Relaxed structures from a DFT study of gaseous Al(OMe)2; name: dimethoxoaluminium

They can include metastable forms and fragments. An ion may have rearranged or come apart. Learned potentials proposed many of the starting structures.

The neutral form of Al(OMe)2 (1 Al, 2 C, 6 H and 2 O atoms, doublet), relaxed in ωB97X-D3(BJ):
11
pbc="F F F"
Al -0.925 -0.45 0.902
C 1.704 -1.63 0.649
O 0.655 -0.74 0.359
H 1.444 -2.333 1.45
H 1.96 -2.207 -0.245
H 2.591 -1.069 0.961
C -1.467 1.717 -0.854
O -1.795 0.802 0.169
H -0.451 1.562 -1.234
H -2.171 1.607 -1.686
H -1.544 2.74 -0.472

The cation of Al(OMe)2 (1 Al, 2 C, 6 H and 2 O atoms, charge +1, singlet), relaxed in ωB97X-D3(BJ):
11
pbc="F F F"
Al -0.001 0 0.002
C 1.945 -2.096 0.974
O 1.023 -1.102 0.518
H 1.429 -2.754 1.671
H 2.301 -2.66 0.113
H 2.776 -1.596 1.469
C -1.945 2.096 -0.975
O -1.025 1.103 -0.511
H -1.459 2.683 -1.752
H -2.825 1.593 -1.374
H -2.22 2.732 -0.135

The anion of Al(OMe)2 (1 Al, 2 C, 6 H and 2 O atoms, charge -1, singlet), relaxed in ωB97X-D3(BJ):
11
pbc="F F F"
Al 0.759 -1.443 -0.052
C -0.843 -0.26 2.02
O -0.072 -1.306 1.518
H -1.859 -0.606 2.279
H -0.944 0.568 1.304
H -0.402 0.15 2.945
C 0.683 0.586 -2.032
O 0.3 0.145 -0.772
H -0.193 0.787 -2.672
H 1.259 1.525 -1.972
H 1.313 -0.146 -2.568
